Relaxed structures from a DFT study of Nb on Mo's site in free-standing monolayer MoS2 (2H) under 2% biaxial compression

They can include metastable forms and reference structures, such as a clean host or a free molecule. Learned potentials proposed many of the starting structures, and made any amorphous part.

A slab (Mo35NbS72, charge -1), relaxed in HSE06:
108
Lattice="18.5239 0 0 -9.262 16.0422 0 0 0 19" pbc="T T F"
S 0.001 1.822 7.91
S 3.088 1.782 7.938
S 6.176 1.781 7.933
S 9.262 1.781 7.932
S 12.348 1.782 7.931
S 15.437 1.783 7.937
S -1.546 4.468 7.931
S 1.546 4.467 7.932
S 4.631 4.457 7.934
S 7.718 4.456 7.933
S 10.806 4.456 7.932
S 13.893 4.458 7.932
S -3.086 7.134 7.931
S 0 7.135 7.931
S 3.087 7.133 7.932
S 6.174 7.13 7.933
S 9.262 7.13 7.933
S 12.35 7.131 7.932
S -4.627 9.802 7.931
S -1.542 9.804 7.931
S 1.542 9.804 7.931
S 4.627 9.802 7.931
S 7.717 9.803 7.932
S 10.807 9.803 7.933
S -6.166 12.469 7.931
S -3.083 12.475 7.931
S 0 12.475 7.93
S 3.083 12.474 7.93
S 6.166 12.469 7.93
S 9.263 12.477 7.937
S -7.682 15.131 7.911
S -4.62 15.147 7.931
S -1.541 15.148 7.931
S 1.54 15.148 7.93
S 4.62 15.147 7.93
S 7.685 15.131 7.91
Nb 0.001 0 9.5
Mo -1.55 2.692 9.5
Mo 1.551 2.691 9.501
Mo 4.634 2.675 9.501
Mo 7.719 2.673 9.501
Mo 10.805 2.673 9.5
Mo 13.891 2.675 9.499
Mo 6.175 5.348 9.501
Mo 9.262 5.347 9.5
Mo 12.349 5.348 9.5
Mo -3.088 5.356 9.5
Mo 0 5.357 9.501
Mo 3.088 5.355 9.501
Mo -4.629 8.022 9.5
Mo -1.543 8.025 9.5
Mo 1.543 8.024 9.501
Mo 4.629 8.022 9.501
Mo 7.718 8.021 9.5
Mo 10.806 8.021 9.5
Mo -6.168 10.69 9.5
Mo -3.084 10.693 9.5
Mo 0 10.695 9.5
Mo 3.084 10.693 9.5
Mo 6.168 10.69 9.5
Mo 9.262 10.692 9.5
Mo -7.706 13.353 9.5
Mo -4.623 13.364 9.501
Mo -1.541 13.366 9.5
Mo 1.541 13.366 9.499
Mo 4.623 13.364 9.499
Mo 7.706 13.353 9.499
Mo -6.155 16.039 9.501
Mo -3.079 16.039 9.501
Mo 0 16.04 9.5
Mo 3.08 16.039 9.499
Mo 6.156 16.039 9.499
S 0 1.822 11.09
S 3.088 1.782 11.064
S 6.176 1.781 11.069
S 9.263 1.781 11.068
S 12.348 1.781 11.067
S 15.437 1.782 11.062
S -1.546 4.467 11.069
S 1.546 4.467 11.07
S 4.631 4.458 11.069
S 7.719 4.456 11.068
S 10.806 4.456 11.067
S 13.893 4.457 11.067
S -3.087 7.134 11.069
S 0 7.135 11.07
S 3.087 7.134 11.07
S 6.174 7.13 11.068
S 9.262 7.13 11.068
S 12.35 7.13 11.068
S -4.627 9.802 11.069
S -1.542 9.804 11.069
S 1.543 9.804 11.069
S 4.627 9.802 11.069
S 7.717 9.803 11.068
S 10.807 9.803 11.068
S -6.166 12.469 11.07
S -3.083 12.474 11.07
S 0.001 12.475 11.069
S 3.083 12.475 11.069
S 6.166 12.47 11.069
S 9.262 12.477 11.063
S -7.684 15.131 11.09
S -4.62 15.147 11.07
S -1.54 15.148 11.07
S 1.541 15.148 11.069
S 4.62 15.147 11.068
S 7.684 15.131 11.089

A slab (Mo35NbS72, charge -2, net moment 1 μB), relaxed in r2SCAN+rVV10:
108
Lattice="18.6531 0 0 -9.3265 16.154 0 0 0 19" pbc="T T F"
S -0.001 1.835 7.905
S 3.112 1.797 7.929
S 6.224 1.789 7.918
S 9.319 1.79 7.915
S 12.437 1.793 7.92
S 15.543 1.792 7.925
S -1.556 4.503 7.917
S 1.558 4.497 7.923
S 4.66 4.49 7.92
S 7.771 4.486 7.926
S 10.883 4.482 7.928
S 13.99 4.489 7.925
S -3.102 7.178 7.915
S -0.007 7.181 7.914
S 3.112 7.183 7.918
S 6.216 7.176 7.92
S 9.323 7.181 7.927
S 12.439 7.183 7.924
S -4.662 9.872 7.917
S -1.554 9.871 7.924
S 1.555 9.867 7.926
S 4.66 9.87 7.923
S 7.772 9.878 7.916
S 10.883 9.87 7.925
S -6.206 12.555 7.92
S -3.105 12.557 7.919
S -0.004 12.564 7.925
S 3.106 12.563 7.921
S 6.214 12.552 7.916
S 9.322 12.562 7.923
S -7.737 15.234 7.906
S 7.738 15.236 7.904
S -4.652 15.252 7.924
S -1.55 15.261 7.913
S 1.551 15.252 7.922
S 4.65 15.254 7.918
Nb -0.001 -0.001 9.5
Mo 9.324 0 9.5
Mo 12.427 0 9.499
Mo -1.565 2.715 9.5
Mo 1.561 2.711 9.501
Mo 4.673 2.695 9.501
Mo 7.77 2.688 9.501
Mo 10.876 2.68 9.5
Mo 13.991 2.692 9.5
Mo -3.106 5.391 9.5
Mo -0.001 5.397 9.5
Mo 3.11 5.396 9.501
Mo 6.213 5.38 9.501
Mo 9.325 5.382 9.501
Mo 12.439 5.388 9.5
Mo -4.653 8.079 9.501
Mo -1.557 8.077 9.5
Mo 1.55 8.068 9.5
Mo 4.665 8.076 9.5
Mo 7.766 8.086 9.5
Mo 10.882 8.077 9.501
Mo -6.211 10.767 9.501
Mo -3.11 10.762 9.501
Mo -0.001 10.767 9.5
Mo 3.109 10.771 9.5
Mo 6.215 10.763 9.5
Mo 9.325 10.769 9.5
Mo 7.757 13.445 9.5
Mo 10.891 13.439 9.501
Mo -4.652 13.455 9.501
Mo -1.557 13.469 9.5
Mo 1.551 13.459 9.5
Mo 4.661 13.457 9.5
Mo -3.097 16.148 9.501
Mo 6.196 16.147 9.5
Mo -6.197 16.152 9.501
S -0.002 1.835 11.096
S 3.112 1.797 11.073
S 6.224 1.788 11.083
S 9.319 1.79 11.085
S 12.437 1.793 11.079
S 15.543 1.792 11.074
S -1.556 4.503 11.083
S 1.558 4.498 11.078
S 4.66 4.491 11.082
S 7.772 4.486 11.075
S 10.883 4.482 11.073
S 13.99 4.488 11.076
S -3.102 7.178 11.086
S -0.007 7.181 11.087
S 3.112 7.183 11.083
S 6.215 7.176 11.081
S 9.323 7.181 11.074
S 12.439 7.183 11.077
S -4.662 9.872 11.084
S -1.554 9.871 11.077
S 1.555 9.868 11.075
S 4.66 9.87 11.077
S 7.772 9.878 11.085
S 10.883 9.87 11.076
S -6.206 12.555 11.081
S -3.105 12.557 11.082
S -0.003 12.564 11.076
S 3.106 12.564 11.078
S 6.213 12.552 11.083
S 9.321 12.562 11.077
S -7.737 15.234 11.096
S 7.738 15.236 11.096
S -4.651 15.252 11.078
S -1.55 15.261 11.087
S 1.552 15.252 11.077
S 4.65 15.254 11.081

A slab (Mo35NbS72, net moment 1 μB), relaxed in rev-vdW-DF2:
108
Lattice="18.6397 0 0 -9.3199 16.1425 0 0 0 19" pbc="T T F"
S -0.002 1.832 7.892
S 3.108 1.797 7.913
S 6.217 1.792 7.909
S 9.319 1.792 7.91
S 12.425 1.795 7.91
S 15.537 1.792 7.918
S -1.556 4.501 7.904
S 1.558 4.495 7.909
S 4.66 4.484 7.912
S 7.767 4.485 7.91
S 10.874 4.484 7.911
S 13.978 4.484 7.91
S -3.105 7.178 7.909
S 0 7.178 7.909
S 3.107 7.18 7.908
S 6.214 7.174 7.91
S 9.319 7.173 7.91
S 12.427 7.176 7.91
S -4.657 9.863 7.909
S -1.552 9.867 7.908
S 1.553 9.865 7.909
S 4.656 9.862 7.908
S 7.766 9.864 7.911
S 10.876 9.862 7.909
S -6.206 12.549 7.911
S 6.207 12.546 7.909
S -3.101 12.552 7.907
S -0.001 12.553 7.908
S 3.103 12.553 7.909
S 9.318 12.552 7.912
S -7.731 15.226 7.886
S -4.65 15.243 7.911
S -1.55 15.244 7.909
S 1.551 15.243 7.909
S 4.644 15.239 7.904
S 7.732 15.229 7.892
Mo 3.119 -0.001 9.5
Mo 6.221 -0.001 9.5
Mo 12.422 -0.001 9.5
Mo -1.556 2.722 9.5
Mo 1.563 2.707 9.5
Mo 4.666 2.688 9.5
Mo 7.768 2.691 9.5
Mo 10.871 2.689 9.5
Mo 13.978 2.691 9.5
Mo -3.108 5.386 9.5
Mo -0.001 5.386 9.5
Mo 3.108 5.391 9.5
Mo 6.214 5.381 9.5
Mo 9.321 5.38 9.5
Mo 12.427 5.383 9.5
Mo -4.658 8.071 9.5
Mo -1.553 8.076 9.5
Mo 1.553 8.073 9.5
Mo 4.66 8.071 9.5
Mo 7.767 8.07 9.5
Mo 10.873 8.07 9.5
Mo -6.208 10.756 9.5
Mo -3.104 10.761 9.5
Mo 0.001 10.761 9.5
Mo 3.105 10.761 9.5
Mo 6.205 10.755 9.5
Mo 9.324 10.758 9.5
Mo -7.761 13.442 9.5
Mo -4.649 13.446 9.5
Mo 1.549 13.449 9.5
Mo 4.654 13.45 9.5
Mo 7.759 13.436 9.5
Mo -1.551 13.45 9.5
Nb -9.312 16.139 9.5
Mo 0.001 16.141 9.5
Mo 6.186 16.128 9.5
S -0.002 1.831 11.108
S 3.108 1.797 11.087
S 6.218 1.792 11.091
S 9.319 1.792 11.09
S 12.425 1.794 11.09
S 15.537 1.792 11.081
S -1.556 4.501 11.096
S 1.558 4.495 11.092
S 4.66 4.484 11.088
S 7.767 4.485 11.09
S 10.874 4.484 11.089
S 13.978 4.484 11.09
S -3.105 7.178 11.09
S 0 7.179 11.09
S 3.107 7.18 11.092
S 6.214 7.174 11.09
S 9.319 7.173 11.09
S 12.427 7.176 11.09
S -4.657 9.863 11.091
S -1.552 9.867 11.091
S 1.553 9.865 11.091
S 4.656 9.862 11.092
S 7.766 9.864 11.088
S 10.876 9.862 11.091
S -6.206 12.548 11.089
S 6.207 12.546 11.09
S -3.101 12.552 11.093
S -0.001 12.553 11.091
S 3.103 12.553 11.09
S 9.318 12.551 11.088
S -7.731 15.226 11.114
S -4.65 15.242 11.09
S -1.55 15.244 11.091
S 1.551 15.243 11.09
S 4.644 15.239 11.096
S 7.733 15.229 11.108

A slab (Mo35NbS72, charge -1), relaxed in rev-vdW-DF2:
108
Lattice="18.6397 0 0 -9.3199 16.1425 0 0 0 19" pbc="T T F"
S 0.001 1.831 7.89
S 3.106 1.793 7.917
S 6.214 1.792 7.912
S 9.319 1.793 7.911
S 12.426 1.793 7.91
S 15.535 1.793 7.915
S -1.555 4.495 7.909
S 1.555 4.495 7.91
S 4.659 4.485 7.913
S 7.766 4.484 7.912
S 10.873 4.484 7.911
S 13.981 4.485 7.91
S -3.106 7.179 7.909
S 0 7.179 7.909
S 3.105 7.178 7.91
S 6.212 7.175 7.912
S 9.319 7.175 7.911
S 12.427 7.176 7.91
S -4.656 9.864 7.909
S -1.552 9.866 7.909
S 1.552 9.865 7.909
S 4.656 9.863 7.909
S 7.765 9.865 7.911
S 10.874 9.866 7.911
S -6.204 12.548 7.91
S 6.205 12.548 7.909
S -3.102 12.552 7.909
S 0 12.553 7.908
S 3.102 12.553 7.908
S 9.32 12.557 7.915
S -7.732 15.227 7.891
S -4.648 15.242 7.91
S -1.55 15.243 7.909
S 1.55 15.243 7.908
S 4.65 15.242 7.908
S 7.735 15.227 7.89
Nb 0.001 0 9.5
Mo -1.557 2.708 9.499
Mo 1.558 2.708 9.501
Mo 4.662 2.691 9.502
Mo 7.767 2.69 9.5
Mo 10.873 2.69 9.499
Mo 13.979 2.691 9.498
Mo -3.107 5.389 9.499
Mo 0 5.391 9.5
Mo 3.107 5.389 9.501
Mo 6.212 5.382 9.501
Mo 9.32 5.381 9.5
Mo 12.427 5.382 9.499
Mo -4.658 8.073 9.499
Mo -1.552 8.075 9.499
Mo 1.552 8.075 9.5
Mo 4.657 8.073 9.5
Mo 7.765 8.071 9.5
Mo 10.874 8.071 9.499
Mo -6.206 10.757 9.5
Mo -3.103 10.76 9.499
Mo 0 10.761 9.499
Mo 3.103 10.761 9.499
Mo 6.206 10.758 9.499
Mo 9.32 10.761 9.5
Mo -7.754 13.439 9.5
Mo -4.651 13.447 9.5
Mo -1.55 13.449 9.5
Mo 1.551 13.449 9.498
Mo 4.652 13.448 9.498
Mo 7.754 13.439 9.499
Mo -6.195 16.137 9.501
Mo -3.099 16.139 9.501
Mo 0 16.14 9.499
Mo 3.1 16.139 9.498
Mo 6.196 16.137 9.498
S 0 1.831 11.11
S 3.106 1.793 11.085
S 6.214 1.792 11.09
S 9.32 1.792 11.088
S 12.426 1.792 11.087
S 15.534 1.793 11.082
S -1.556 4.495 11.09
S 1.555 4.495 11.091
S 4.659 4.485 11.09
S 7.766 4.484 11.089
S 10.874 4.484 11.088
S 13.981 4.485 11.087
S -3.106 7.179 11.09
S 0 7.18 11.091
S 3.105 7.179 11.091
S 6.212 7.175 11.089
S 9.32 7.175 11.088
S 12.427 7.175 11.088
S -4.656 9.863 11.09
S -1.551 9.866 11.09
S 1.552 9.866 11.09
S 4.656 9.864 11.09
S 7.765 9.866 11.088
S 10.874 9.865 11.088
S -6.205 12.548 11.091
S 6.205 12.548 11.089
S -3.101 12.552 11.09
S 0.001 12.553 11.09
S 3.102 12.553 11.089
S 9.32 12.557 11.084
S -7.733 15.226 11.11
S -4.648 15.242 11.092
S -1.549 15.243 11.09
S 1.551 15.243 11.089
S 4.649 15.242 11.089
S 7.735 15.227 11.109
